Relaxed crystal structures

Fe4Ga2O9 (P-3c1), relaxed in r2SCAN:
{"group": "P-3c1", "cell": {"a": 5.015, "c": 13.644}, "sites": [["Fe", "4d", "1/3", "2/3", 0.0229], ["Ga", "4d", "1/3", "2/3", 0.3102], ["Fe", "4c", 0, 0, 0.1441], ["O", "6f", 0.3105, 0, 0.25], ["O", "12g", 0.0296, 0.3616, 0.9157]]}

Fe4Rh2O9 (P-3c1), relaxed in r2SCAN:
{"group": "P-3c1", "cell": {"a": 5.031, "c": 13.942}, "sites": [["Fe", "4d", "1/3", "2/3", 0.0223], ["Rh", "4d", "1/3", "2/3", 0.3222], ["Fe", "4c", 0, 0, 0.148], ["O", "6f", 0.3064, 0, 0.25], ["O", "12g", 0.0213, 0.3523, 0.9173]]}

Mg2Fe2Tc2O9 (P-3c1), relaxed in HSE06:
{"group": "P-3c1", "cell": {"a": 5.093, "c": 13.817}, "sites": [["Fe", "4d", "1/3", "2/3", 0.0207], ["Mg", "4d", "1/3", "2/3", 0.3128], ["Tc", "4c", 0, 0, 0.1501], ["O", "6f", 0.2937, 0, 0.25], ["O", "12g", 0.022, 0.353, 0.9182]]}

Li2Tc4O9 (P-3c1), relaxed in r2SCAN:
{"group": "P-3c1", "cell": {"a": 5.071, "c": 14.168}, "sites": [["Tc", "4d", "1/3", "2/3", 0.0021], ["Li", "4d", "1/3", "2/3", 0.2868], ["Tc", "4c", 0, 0, 0.1591], ["O", "6f", 0.2952, 0, 0.25], ["O", "12g", 0.0101, 0.3415, 0.9211]]}

Mn2Fe2Tc2O9 (P-3c1), relaxed in r2SCAN:
{"group": "P-3c1", "cell": {"a": 5.149, "c": 13.912}, "sites": [["Fe", "4d", "1/3", "2/3", 0.0233], ["Mn", "4d", "1/3", "2/3", 0.3145], ["Tc", "4c", 0, 0, 0.1485], ["O", "6f", 0.2919, 0, 0.25], ["O", "12g", 0.0199, 0.3498, 0.9186]]}

Na2Fe2Ru2O9 (P-3c1), relaxed in r2SCAN:
{"group": "P-3c1", "cell": {"a": 5.188, "c": 13.776}, "sites": [["Fe", "4d", "1/3", "2/3", 0.0194], ["Na", "4d", "1/3", "2/3", 0.31], ["Ru", "4c", 0, 0, 0.1482], ["O", "6f", 0.2624, 0, 0.25], ["O", "12g", 0.0031, 0.3312, 0.922]]}
